Relaxed structures from a DFT study of WF6 adsorbed on bare C54-TiSi2(001)

They can include metastable forms and reference structures, such as a clean host or a free molecule. Learned potentials proposed many of the starting structures, and made any amorphous part.

A slab (6 F, 64 Si, 32 Ti and 1 W atoms), relaxed in r2SCAN+rVV10 with the first 48 atoms held:
103
Lattice="12.5473 0 0 -1.763 12.492 0 0 0 27" pbc="T T F"
Si 4.962 0.254 5
Ti 2.242 0.781 5
Si 12.07 1.307 5
Si 9.447 1.816 5
Ti 6.727 2.342 5
Si 4.008 2.869 5
Si 1.384 3.377 5
Ti 11.212 3.904 5
Si 8.493 4.43 5
Si 5.869 4.939 5
Ti 3.15 5.465 5
Si 0.43 5.992 5
Si 10.354 6.5 5
Ti 7.635 7.027 5
Si 4.915 7.553 5
Si 2.292 8.062 5
Ti -0.428 8.588 5
Si 9.4 9.115 5
Si 6.776 9.623 5
Ti 4.057 10.15 5
Si 1.337 10.676 5
Si -1.286 11.184 5
Ti 8.542 11.711 5
Si 5.822 12.238 5
Ti 0 0 7.127
Si 9.828 0.527 7.127
Si 7.204 1.035 7.127
Ti 4.485 1.562 7.127
Si 1.765 2.088 7.127
Si 11.689 2.596 7.127
Ti 8.97 3.123 7.127
Si 6.25 3.65 7.127
Si 3.627 4.158 7.127
Ti 0.907 4.684 7.127
Si 10.735 5.211 7.127
Si 8.112 5.719 7.127
Ti 5.392 6.246 7.127
Si 2.673 6.773 7.127
Si 0.049 7.281 7.127
Ti 9.877 7.808 7.127
Si 7.157 8.334 7.127
Si 4.534 8.842 7.127
Ti 1.815 9.369 7.127
Si -0.905 9.896 7.127
Si 9.019 10.404 7.127
Ti 6.299 10.931 7.127
Si 3.58 11.457 7.127
Si 0.956 11.965 7.127
Si 3.566 0.505 9.245
Si 9.858 4.189 9.229
Si 4.491 5.204 9.248
Ti 8.072 9.377 9.245
Ti 4.529 12.48 9.246
Si 0.902 1.065 9.324
Ti 10.737 1.563 9.337
Si 8.061 2.061 9.254
Si 5.428 2.531 9.289
Ti 2.73 3.102 9.305
Si 0.018 3.629 9.311
Ti 7.173 4.688 9.345
Si 1.789 5.752 9.281
Ti 11.642 6.266 9.283
Si 8.928 6.832 9.283
Si 6.301 7.321 9.251
Ti 3.621 7.809 9.314
Si 0.907 8.303 9.298
Si 10.801 8.848 9.263
Si 5.354 9.931 9.287
Si 2.736 10.411 9.26
Ti 0.027 10.925 9.314
Si 9.873 11.441 9.261
Si 7.247 11.927 9.289
Si 3.318 1.687 11.331
Si 10.2 3.094 11.327
Si 2.288 4.546 11.308
Si -0.471 4.889 11.334
Si 11.061 7.646 11.348
Si 11.294 0.077 11.357
Ti 8.577 0.747 11.392
Si 7.668 3.166 11.382
Ti 5.011 3.875 11.366
Ti 9.352 5.5 11.37
Si 6.676 6.214 11.376
Si 4.141 6.319 11.359
Ti 5.789 8.632 11.4
Si 3.083 9.26 11.363
Si 0.509 9.472 11.391
Ti 10.362 10.145 11.411
Si 7.644 10.585 11.443
Si 4.962 11.282 11.447
Ti 2.244 11.703 11.405
Si -0.411 12.371 11.403
Si 5.879 1.187 11.469
Si 8.504 8.172 11.459
Ti 0.49 2.451 11.64
Ti 1.324 6.914 11.577
F 1.761 2.554 13.3
F 12.075 2.87 13.401
W 0.903 4.48 13.445
F 1.261 6.603 13.495
F 2.794 4.72 13.844
F 11.731 5.32 13.837
F 0.853 4.126 15.314

A slab (6 F, 64 Si, 32 Ti and 1 W atoms), relaxed in r2SCAN+rVV10 with the first 48 atoms held:
103
Lattice="12.5473 0 0 -1.763 12.492 0 0 0 27" pbc="T T F"
Si 4.962 0.254 5
Ti 2.242 0.781 5
Si 12.07 1.307 5
Si 9.447 1.816 5
Ti 6.727 2.342 5
Si 4.008 2.869 5
Si 1.384 3.377 5
Ti 11.212 3.904 5
Si 8.493 4.43 5
Si 5.869 4.939 5
Ti 3.15 5.465 5
Si 0.43 5.992 5
Si 10.354 6.5 5
Ti 7.635 7.027 5
Si 4.915 7.553 5
Si 2.292 8.062 5
Ti -0.428 8.588 5
Si 9.4 9.115 5
Si 6.776 9.623 5
Ti 4.057 10.15 5
Si 1.337 10.676 5
Si -1.286 11.184 5
Ti 8.542 11.711 5
Si 5.822 12.238 5
Ti 0 0 7.127
Si 9.828 0.527 7.127
Si 7.204 1.035 7.127
Ti 4.485 1.562 7.127
Si 1.765 2.088 7.127
Si 11.689 2.596 7.127
Ti 8.97 3.123 7.127
Si 6.25 3.65 7.127
Si 3.627 4.158 7.127
Ti 0.907 4.684 7.127
Si 10.735 5.211 7.127
Si 8.112 5.719 7.127
Ti 5.392 6.246 7.127
Si 2.673 6.773 7.127
Si 0.049 7.281 7.127
Ti 9.877 7.808 7.127
Si 7.157 8.334 7.127
Si 4.534 8.842 7.127
Ti 1.815 9.369 7.127
Si -0.905 9.896 7.127
Si 9.019 10.404 7.127
Ti 6.299 10.931 7.127
Si 3.58 11.457 7.127
Si 0.956 11.965 7.127
Si 0.728 1.188 9.198
Si 8.174 2.002 9.182
Ti 11.658 6.27 9.242
Si 6.331 7.259 9.238
Ti 8.12 9.331 9.231
Si 3.747 0.458 9.256
Si 5.305 2.644 9.288
Ti 2.7 3.099 9.342
Si -0.087 3.724 9.335
Si 9.938 4.208 9.278
Si 4.491 5.208 9.28
Si 1.826 5.679 9.274
Si 8.922 6.796 9.3
Ti 3.601 7.811 9.29
Si 0.887 8.365 9.266
Si 10.849 8.813 9.278
Si 5.376 9.909 9.25
Si 2.731 10.402 9.268
Ti 0.024 10.952 9.302
Si 9.897 11.397 9.273
Si 7.298 11.843 9.253
Ti 6.328 0.003 9.359
Ti 10.726 1.564 9.365
Ti 7.213 4.634 9.381
Si 2.199 0.942 10.944
Si 6.831 2.264 11.092
Ti 8.741 0.61 11.343
Si 9.485 3.043 11.346
Si 11.553 0.078 11.366
Si 2.141 4.503 11.444
Ti 9.468 5.601 11.442
Si 6.585 6.178 11.388
Si 4.032 6.38 11.368
Ti 1.457 7.045 11.362
Si 11.369 7.524 11.431
Ti 5.697 8.547 11.351
Si 3.077 9.28 11.375
Ti 10.278 10.02 11.404
Si 5.095 11.043 11.373
Ti 4.901 3.925 11.498
Si -0.399 5.111 11.492
Si 8.333 8.126 11.48
Si 0.502 9.533 11.458
Si 7.58 10.458 11.466
Ti 2.22 11.725 11.467
Ti 0.286 2.458 11.559
Si -0.459 11.554 12.225
Si 7.452 4.265 12.303
F 4.099 0.73 12.735
W 2.681 2.545 12.982
F 4.592 3.125 13.255
F 0.667 2.247 13.431
F -0.328 11.963 13.776
F 2.227 4.117 13.996
F 2.874 1.802 14.707

A slab (6 F, 64 Si, 32 Ti and 1 W atoms), relaxed in r2SCAN+rVV10 with the first 48 atoms held:
103
Lattice="12.5473 0 0 -1.763 12.492 0 0 0 27" pbc="T T F"
Si 4.962 0.254 5
Ti 2.242 0.781 5
Si 12.07 1.307 5
Si 9.447 1.816 5
Ti 6.727 2.342 5
Si 4.008 2.869 5
Si 1.384 3.377 5
Ti 11.212 3.904 5
Si 8.493 4.43 5
Si 5.869 4.939 5
Ti 3.15 5.465 5
Si 0.43 5.992 5
Si 10.354 6.5 5
Ti 7.635 7.027 5
Si 4.915 7.553 5
Si 2.292 8.062 5
Ti -0.428 8.588 5
Si 9.4 9.115 5
Si 6.776 9.623 5
Ti 4.057 10.15 5
Si 1.337 10.676 5
Si -1.286 11.184 5
Ti 8.542 11.711 5
Si 5.822 12.238 5
Ti 0 0 7.127
Si 9.828 0.527 7.127
Si 7.204 1.035 7.127
Ti 4.485 1.562 7.127
Si 1.765 2.088 7.127
Si 11.689 2.596 7.127
Ti 8.97 3.123 7.127
Si 6.25 3.65 7.127
Si 3.627 4.158 7.127
Ti 0.907 4.684 7.127
Si 10.735 5.211 7.127
Si 8.112 5.719 7.127
Ti 5.392 6.246 7.127
Si 2.673 6.773 7.127
Si 0.049 7.281 7.127
Ti 9.877 7.808 7.127
Si 7.157 8.334 7.127
Si 4.534 8.842 7.127
Ti 1.815 9.369 7.127
Si -0.905 9.896 7.127
Si 9.019 10.404 7.127
Ti 6.299 10.931 7.127
Si 3.58 11.457 7.127
Si 0.956 11.965 7.127
Si 0.9 1.076 9.24
Ti 2.691 3.121 9.229
Si 4.456 5.18 9.244
Si 0.916 8.304 9.243
Si 3.539 0.574 9.28
Ti 10.742 1.58 9.306
Si 8.043 2.095 9.251
Si 5.407 2.588 9.265
Si -0.052 3.674 9.277
Si 9.888 4.206 9.29
Ti 7.18 4.662 9.27
Si 1.835 5.668 9.284
Ti -0.859 6.239 9.261
Si 8.967 6.771 9.309
Si 6.306 7.314 9.27
Ti 3.597 7.795 9.337
Si 10.826 8.829 9.287
Si 5.378 9.881 9.308
Si 2.739 10.405 9.26
Ti 0.05 10.935 9.343
Si 9.883 11.436 9.286
Si 7.236 11.949 9.271
Ti 4.513 12.477 9.292
Ti 8.085 9.402 9.361
Si 6.588 5.993 11.268
Si 0.638 9.432 11.34
Si -0.463 12.467 11.334
Si 11.241 0.142 11.363
Ti 8.53 0.794 11.352
Si 5.73 1.353 11.365
Si 3.094 1.9 11.428
Ti 0.388 2.356 11.409
Si 10.22 3.019 11.387
Si 7.635 3.224 11.351
Ti 4.913 3.863 11.4
Si 2.23 4.314 11.433
Si -0.355 4.921 11.392
Si 4.049 6.284 11.365
Ti 1.405 6.985 11.384
Si 11.257 7.57 11.393
Si 8.703 8.06 11.378
Si 3.178 9.333 11.39
Si 5.126 11.124 11.401
Ti 2.232 11.754 11.368
Ti 9.344 5.523 11.548
Ti 5.893 8.49 11.529
Ti 10.484 10.147 11.58
Si 7.661 10.833 11.575
F 7.768 10.455 13.165
W 7.592 6.978 13.339
F 10.732 10.238 13.351
F 9.06 5.592 13.546
F 6.055 8.267 13.548
F 6.424 5.59 13.945
F 8.735 8.138 14.26

A slab (6 F, 64 Si, 32 Ti and 1 W atoms), relaxed in rev-vdW-DF2 with the first 48 atoms held:
103
Lattice="12.6175 0 0 -1.7729 12.5619 0 0 0 27.1512" pbc="T T F"
Si 4.99 0.255 5.028
Ti 2.255 0.785 5.028
Si 12.138 1.314 5.028
Si 9.5 1.826 5.028
Ti 6.765 2.355 5.028
Si 4.03 2.885 5.028
Si 1.392 3.396 5.028
Ti 11.275 3.926 5.028
Si 8.541 4.455 5.028
Si 5.902 4.967 5.028
Ti 3.168 5.496 5.028
Si 0.432 6.026 5.028
Si 10.412 6.536 5.028
Ti 7.678 7.066 5.028
Si 4.942 7.595 5.028
Si 2.305 8.107 5.028
Ti -0.43 8.636 5.028
Si 9.453 9.166 5.028
Si 6.814 9.677 5.028
Ti 4.08 10.207 5.028
Si 1.344 10.736 5.028
Si -1.293 11.247 5.028
Ti 8.59 11.777 5.028
Si 5.855 12.306 5.028
Ti 0 0 7.167
Si 9.883 0.53 7.167
Si 7.244 1.041 7.167
Ti 4.51 1.571 7.167
Si 1.775 2.1 7.167
Si 11.755 2.611 7.167
Ti 9.02 3.141 7.167
Si 6.285 3.67 7.167
Si 3.647 4.181 7.167
Ti 0.912 4.71 7.167
Si 10.795 5.24 7.167
Si 8.157 5.751 7.167
Ti 5.422 6.281 7.167
Si 2.688 6.811 7.167
Si 0.049 7.322 7.167
Ti 9.932 7.852 7.167
Si 7.197 8.381 7.167
Si 4.559 8.892 7.167
Ti 1.825 9.421 7.167
Si -0.91 9.951 7.167
Si 9.069 10.462 7.167
Ti 6.334 10.992 7.167
Si 3.6 11.521 7.167
Si 0.961 12.032 7.167
Si 3.594 0.51 9.296
Si 8.108 2.082 9.306
Si 5.452 2.552 9.334
Si 9.909 4.205 9.28
Si 4.521 5.237 9.298
Si 1.791 5.782 9.333
Ti 11.707 6.3 9.335
Si 8.984 6.861 9.326
Si 6.334 7.35 9.303
Si 10.855 8.895 9.313
Ti 8.119 9.429 9.308
Si 5.393 9.982 9.333
Si 2.745 10.463 9.313
Si 9.935 11.514 9.316
Si 7.278 12.004 9.332
Ti 4.551 12.553 9.304
Si 0.903 1.062 9.379
Ti 10.796 1.572 9.382
Ti 2.745 3.118 9.356
Si 0.029 3.648 9.36
Ti 7.213 4.714 9.385
Ti 3.641 7.852 9.36
Si 0.918 8.356 9.356
Ti 0.027 10.985 9.358
Si 11.353 0.097 11.43
Ti 8.617 0.765 11.442
Si 3.314 1.696 11.403
Si 10.271 3.095 11.391
Si 7.71 3.216 11.447
Ti 5.031 3.906 11.418
Si 2.304 4.566 11.372
Si -0.476 4.913 11.395
Ti 9.417 5.521 11.42
Si 6.715 6.22 11.443
Si 4.152 6.37 11.424
Si 11.147 7.693 11.418
Ti 5.832 8.67 11.447
Si 3.106 9.293 11.436
Si 5.899 1.237 11.518
Si 8.576 8.16 11.502
Si 0.51 9.554 11.463
Ti 10.41 10.203 11.46
Si 7.655 10.69 11.489
Si 5.009 11.319 11.501
Ti 2.27 11.77 11.453
Si -0.408 12.412 11.474
Ti 1.323 6.954 11.629
Ti 0.504 2.455 11.684
F 1.782 2.561 13.358
F 12.145 2.879 13.459
W 0.903 4.502 13.516
F 1.254 6.638 13.561
F 2.807 4.75 13.911
F 11.781 5.342 13.891
F 0.845 4.143 15.397

A slab (6 F, 64 Si, 32 Ti and 1 W atoms), relaxed in vdW-DF2 with the first 48 atoms held:
103
Lattice="12.8861 0 0 -1.8106 12.8293 0 0 0 27.729" pbc="T T F"
Si 5.096 0.261 5.135
Ti 2.303 0.802 5.135
Si 12.396 1.342 5.135
Si 9.702 1.865 5.135
Ti 6.909 2.405 5.135
Si 4.116 2.946 5.135
Si 1.421 3.468 5.135
Ti 11.515 4.009 5.135
Si 8.722 4.55 5.135
Si 6.028 5.072 5.135
Ti 3.235 5.613 5.135
Si 0.442 6.154 5.135
Si 10.634 6.676 5.135
Ti 7.841 7.217 5.135
Si 5.048 7.757 5.135
Si 2.354 8.28 5.135
Ti -0.44 8.82 5.135
Si 9.654 9.361 5.135
Si 6.959 9.883 5.135
Ti 4.166 10.424 5.135
Si 1.373 10.964 5.135
Si -1.321 11.486 5.135
Ti 8.773 12.027 5.135
Si 5.979 12.568 5.135
Ti 0 0 7.319
Si 10.093 0.541 7.319
Si 7.399 1.063 7.319
Ti 4.606 1.604 7.319
Si 1.813 2.144 7.319
Si 12.005 2.666 7.319
Ti 9.212 3.207 7.319
Si 6.419 3.749 7.319
Si 3.725 4.27 7.319
Ti 0.931 4.811 7.319
Si 11.025 5.352 7.319
Si 8.331 5.873 7.319
Ti 5.538 6.415 7.319
Si 2.745 6.956 7.319
Si 0.05 7.478 7.319
Ti 10.144 8.019 7.319
Si 7.35 8.559 7.319
Si 4.656 9.081 7.319
Ti 1.864 9.622 7.319
Si -0.929 10.163 7.319
Si 9.262 10.685 7.319
Ti 6.469 11.226 7.319
Si 3.677 11.766 7.319
Si 0.982 12.288 7.319
Si 3.682 0.537 9.437
Si 10.13 4.261 9.45
Ti 11.001 1.617 9.51
Si 8.202 2.213 9.498
Si 5.568 2.6 9.511
Ti 2.791 3.191 9.52
Ti 7.368 4.816 9.54
Si 4.614 5.383 9.47
Si 1.796 5.894 9.52
Ti 11.974 6.43 9.516
Si 9.18 7.018 9.509
Si 6.547 7.424 9.494
Ti 3.736 8.012 9.511
Si 11.078 9.07 9.465
Si 5.661 10.123 9.498
Si 2.71 10.692 9.482
Si 10.238 11.755 9.481
Si 7.28 12.336 9.495
Si 0.842 1.071 9.639
Si 0.064 3.702 9.553
Si 1.013 8.553 9.605
Ti 8.312 9.634 9.616
Ti 0.032 11.218 9.56
Ti 4.628 12.821 9.618
Si 4.142 10.287 11.4
Si 8.806 12.171 11.388
Si 3.102 1.589 11.538
Ti 8.632 0.908 11.629
Si 10.585 3.11 11.577
Ti 5.032 4.007 11.552
Si 2.371 4.692 11.575
Si -0.484 4.962 11.586
Ti 9.721 5.619 11.556
Si 4.131 6.551 11.625
Si 11.642 8.014 11.581
Ti 6.13 8.731 11.63
Ti 10.708 10.418 11.637
Ti 2.239 12.045 11.629
Si 8.077 3.455 11.704
Si 6.641 6.18 11.702
Si 0.78 9.75 11.731
Si 5.589 1.486 11.831
Si 9.162 8.141 11.818
Si -0.625 12.671 11.754
Ti 1.3 7.05 11.852
Ti 0.512 2.538 11.968
Si 8.149 10.12 12.548
Si 4.806 12.34 12.543
F 1.826 2.657 13.674
F 12.404 2.912 13.741
W 0.929 4.605 13.805
F 1.251 6.791 13.811
F 2.852 4.903 14.205
F 12.037 5.44 14.153
F 0.859 4.269 15.721

A slab (6 F, 64 Si, 32 Ti and 1 W atoms), relaxed in optB88-vdW with the first 48 atoms held:
103
Lattice="12.6778 0 0 -1.7814 12.6219 0 0 0 27.2808" pbc="T T F"
Si 5.014 0.257 5.052
Ti 2.265 0.789 5.052
Si 12.195 1.321 5.052
Si 9.545 1.835 5.052
Ti 6.797 2.366 5.052
Si 4.05 2.899 5.052
Si 1.398 3.412 5.052
Ti 11.329 3.945 5.052
Si 8.581 4.476 5.052
Si 5.93 4.99 5.052
Ti 3.183 5.522 5.052
Si 0.434 6.054 5.052
Si 10.462 6.568 5.052
Ti 7.714 7.1 5.052
Si 4.966 7.632 5.052
Si 2.316 8.146 5.052
Ti -0.433 8.677 5.052
Si 9.498 9.21 5.052
Si 6.847 9.723 5.052
Ti 4.099 10.256 5.052
Si 1.351 10.787 5.052
Si -1.299 11.3 5.052
Ti 8.631 11.833 5.052
Si 5.883 12.365 5.052
Ti 0 0 7.201
Si 9.93 0.532 7.201
Si 7.279 1.046 7.201
Ti 4.532 1.578 7.201
Si 1.783 2.11 7.201
Si 11.811 2.623 7.201
Ti 9.063 3.156 7.201
Si 6.315 3.688 7.201
Si 3.665 4.201 7.201
Ti 0.916 4.733 7.201
Si 10.847 5.265 7.201
Si 8.196 5.779 7.201
Ti 5.448 6.311 7.201
Si 2.701 6.843 7.201
Si 0.049 7.357 7.201
Ti 9.98 7.889 7.201
Si 7.231 8.421 7.201
Si 4.581 8.934 7.201
Ti 1.834 9.466 7.201
Si -0.914 9.999 7.201
Si 9.113 10.512 7.201
Ti 6.364 11.045 7.201
Si 3.617 11.576 7.201
Si 0.966 12.089 7.201
Si 3.612 0.516 9.334
Si 8.15 2.088 9.346
Si 9.947 4.227 9.318
Si 4.552 5.263 9.336
Si 6.361 7.391 9.344
Ti 8.156 9.474 9.335
Ti 4.574 12.612 9.334
Si 0.899 1.08 9.416
Ti 10.843 1.581 9.43
Si 5.481 2.555 9.371
Ti 2.763 3.131 9.396
Si 0.032 3.665 9.403
Ti 7.247 4.737 9.439
Si 1.796 5.807 9.373
Ti 11.76 6.333 9.378
Si 9.025 6.905 9.367
Ti 3.661 7.888 9.41
Si 0.929 8.389 9.391
Si 10.905 8.935 9.352
Si 5.417 10.04 9.379
Si 2.755 10.51 9.352
Ti 0.028 11.038 9.415
Si 9.985 11.573 9.355
Si 7.315 12.047 9.381
Si 3.355 1.704 11.447
Si 10.307 3.133 11.44
Ti 5.067 3.914 11.445
Si 2.324 4.588 11.415
Si -0.479 4.936 11.437
Ti 9.456 5.56 11.45
Si 11.403 0.081 11.479
Ti 8.669 0.758 11.478
Si 7.754 3.2 11.501
Si 6.741 6.279 11.496
Si 4.183 6.375 11.472
Si 11.179 7.734 11.465
Ti 5.849 8.721 11.484
Si 3.123 9.36 11.486
Si 0.53 9.551 11.503
Ti 10.483 10.258 11.492
Ti 2.26 11.823 11.485
Si -0.423 12.523 11.511
Si 5.93 1.2 11.589
Si 8.61 8.255 11.577
Si 7.728 10.674 11.571
Si 5.005 11.43 11.579
Ti 0.499 2.477 11.738
Ti 1.335 6.978 11.667
F 1.779 2.584 13.412
F 12.197 2.901 13.508
W 0.908 4.526 13.565
F 1.268 6.672 13.603
F 11.848 5.378 13.938
F 2.813 4.775 13.966
F 0.844 4.17 15.45

The free adsorbate (6 F and 1 W atoms), relaxed in optB88-vdW:
7
pbc="F F F"
W 0 0 0
F -0.534 -0.13 1.771
F 0.535 0.13 -1.771
F 0.359 -1.819 -0.026
F 1.739 0.335 0.55
F -1.739 -0.335 -0.549
F -0.359 1.819 0.025

A slab (6 F, 64 Si, 32 Ti and 1 W atoms), relaxed in rev-vdW-DF2 with the first 48 atoms held:
103
Lattice="12.6175 0 0 -1.7729 12.5619 0 0 0 27.1512" pbc="T T F"
Si 4.99 0.255 5.028
Ti 2.255 0.785 5.028
Si 12.138 1.314 5.028
Si 9.5 1.826 5.028
Ti 6.765 2.355 5.028
Si 4.03 2.885 5.028
Si 1.392 3.396 5.028
Ti 11.275 3.926 5.028
Si 8.541 4.455 5.028
Si 5.902 4.967 5.028
Ti 3.168 5.496 5.028
Si 0.432 6.026 5.028
Si 10.412 6.536 5.028
Ti 7.678 7.066 5.028
Si 4.942 7.595 5.028
Si 2.305 8.107 5.028
Ti -0.43 8.636 5.028
Si 9.453 9.166 5.028
Si 6.814 9.677 5.028
Ti 4.08 10.207 5.028
Si 1.344 10.736 5.028
Si -1.293 11.247 5.028
Ti 8.59 11.777 5.028
Si 5.855 12.306 5.028
Ti 0 0 7.167
Si 9.883 0.53 7.167
Si 7.244 1.041 7.167
Ti 4.51 1.571 7.167
Si 1.775 2.1 7.167
Si 11.755 2.611 7.167
Ti 9.02 3.141 7.167
Si 6.285 3.67 7.167
Si 3.647 4.181 7.167
Ti 0.912 4.71 7.167
Si 10.795 5.24 7.167
Si 8.157 5.751 7.167
Ti 5.422 6.281 7.167
Si 2.688 6.811 7.167
Si 0.049 7.322 7.167
Ti 9.932 7.852 7.167
Si 7.197 8.381 7.167
Si 4.559 8.892 7.167
Ti 1.825 9.421 7.167
Si -0.91 9.951 7.167
Si 9.069 10.462 7.167
Ti 6.334 10.992 7.167
Si 3.6 11.521 7.167
Si 0.961 12.032 7.167
Si 0.951 1.03 9.29
Si 8.236 2.031 9.286
Si 5.278 2.686 9.303
Si -0.04 3.688 9.285
Si 4.487 5.311 9.344
Si 1.819 5.758 9.302
Si 8.975 6.824 9.322
Si 6.332 7.355 9.331
Ti 3.603 7.853 9.294
Si 0.897 8.372 9.298
Si 10.865 8.883 9.299
Ti 8.151 9.405 9.297
Si 2.757 10.427 9.319
Si 9.933 11.523 9.291
Si 7.231 12.019 9.34
Ti 6.303 0.022 9.366
Si 3.672 0.488 9.379
Ti 10.848 1.58 9.36
Ti 2.672 3.163 9.36
Si 9.912 4.186 9.359
Ti 7.203 4.706 9.431
Ti 11.712 6.288 9.36
Si 5.417 9.963 9.361
Ti 0.033 10.983 9.355
Si 6.739 2.19 11.093
Si 11.348 0.136 11.408
Si 2.95 1.664 11.395
Ti 0.379 2.337 11.374
Si 2.074 4.578 11.418
Si -0.486 4.778 11.432
Ti 1.346 7.054 11.435
Si 11.244 7.738 11.446
Si 8.669 8.072 11.432
Si 3.13 9.146 11.436
Si 0.531 9.514 11.422
Ti 10.449 10.23 11.421
Si 7.784 10.723 11.368
Si 4.897 11.222 11.433
Si -0.584 12.39 11.432
Si 10.052 2.981 11.488
Ti 4.902 3.998 11.492
Ti 9.501 5.569 11.479
Si 6.57 6.237 11.495
Si 4.02 6.539 11.484
Ti 8.68 0.608 11.649
Ti 5.896 8.765 11.62
Ti 2.169 11.64 11.613
Si 7.479 4.196 12.207
F 3.999 2.357 12.624
W 6.403 10.946 13.444
F 2.119 11.936 13.39
F 8.634 0.361 13.653
F 5.98 8.974 13.653
F 8.161 10.563 14.108
F 4.751 11.323 14.282

A slab (6 F, 64 Si, 32 Ti and 1 W atoms), relaxed in vdW-DF2 with the first 48 atoms held:
103
Lattice="12.8861 0 0 -1.8106 12.8293 0 0 0 27.729" pbc="T T F"
Si 5.096 0.261 5.135
Ti 2.303 0.802 5.135
Si 12.396 1.342 5.135
Si 9.702 1.865 5.135
Ti 6.909 2.405 5.135
Si 4.116 2.946 5.135
Si 1.421 3.468 5.135
Ti 11.515 4.009 5.135
Si 8.722 4.55 5.135
Si 6.028 5.072 5.135
Ti 3.235 5.613 5.135
Si 0.442 6.154 5.135
Si 10.634 6.676 5.135
Ti 7.841 7.217 5.135
Si 5.048 7.757 5.135
Si 2.354 8.28 5.135
Ti -0.44 8.82 5.135
Si 9.654 9.361 5.135
Si 6.959 9.883 5.135
Ti 4.166 10.424 5.135
Si 1.373 10.964 5.135
Si -1.321 11.486 5.135
Ti 8.773 12.027 5.135
Si 5.979 12.568 5.135
Ti 0 0 7.319
Si 10.093 0.541 7.319
Si 7.399 1.063 7.319
Ti 4.606 1.604 7.319
Si 1.813 2.144 7.319
Si 12.005 2.666 7.319
Ti 9.212 3.207 7.319
Si 6.419 3.749 7.319
Si 3.725 4.27 7.319
Ti 0.931 4.811 7.319
Si 11.025 5.352 7.319
Si 8.331 5.873 7.319
Ti 5.538 6.415 7.319
Si 2.745 6.956 7.319
Si 0.05 7.478 7.319
Ti 10.144 8.019 7.319
Si 7.35 8.559 7.319
Si 4.656 9.081 7.319
Ti 1.864 9.622 7.319
Si -0.929 10.163 7.319
Si 9.262 10.685 7.319
Ti 6.469 11.226 7.319
Si 3.677 11.766 7.319
Si 0.982 12.288 7.319
Si -0.048 3.773 9.447
Ti 6.441 0.021 9.523
Si 0.97 1.035 9.454
Ti 11.083 1.619 9.528
Si 8.412 2.081 9.472
Si 5.413 2.69 9.513
Ti 2.719 3.206 9.55
Si 4.603 5.386 9.496
Si 1.823 5.848 9.476
Si 9.133 6.988 9.543
Ti 3.667 7.999 9.512
Si 0.921 8.576 9.471
Si 11.097 9.066 9.471
Ti 8.336 9.609 9.518
Si 2.807 10.645 9.499
Si 10.143 11.803 9.462
Si 7.369 12.295 9.532
Si 3.785 0.478 9.58
Si 10.092 4.25 9.577
Ti 7.34 4.845 9.637
Ti 11.963 6.425 9.568
Si 6.494 7.482 9.569
Si 5.547 10.213 9.583
Ti 0.027 11.224 9.553
Si 6.986 2.377 11.329
Ti 0.423 2.384 11.52
Si 11.6 0.16 11.621
Si 2.998 1.604 11.605
Ti 1.345 7.198 11.569
Si 3.212 9.418 11.626
Si 0.568 9.678 11.649
Ti 10.664 10.474 11.559
Si 7.956 11.017 11.588
Si 10.374 3.039 11.743
Ti 5.002 4.026 11.674
Si 1.995 4.668 11.652
Si -0.525 4.788 11.664
Ti 9.767 5.679 11.69
Si 3.914 6.41 11.656
Si 11.471 7.999 11.686
Si 8.922 8.202 11.716
Si 4.981 11.549 11.674
Si -0.659 12.673 11.667
Si 6.373 6.411 11.843
Ti 2.211 11.862 11.85
Ti 8.883 0.675 11.863
Ti 6.058 9.017 11.85
Si 7.561 4.497 12.504
F 4.082 2.391 12.805
W 6.531 11.252 13.7
F 2.117 12.127 13.662
F 8.856 0.437 13.899
F 6.068 9.241 13.909
F 8.31 10.817 14.384
F 4.879 11.67 14.595
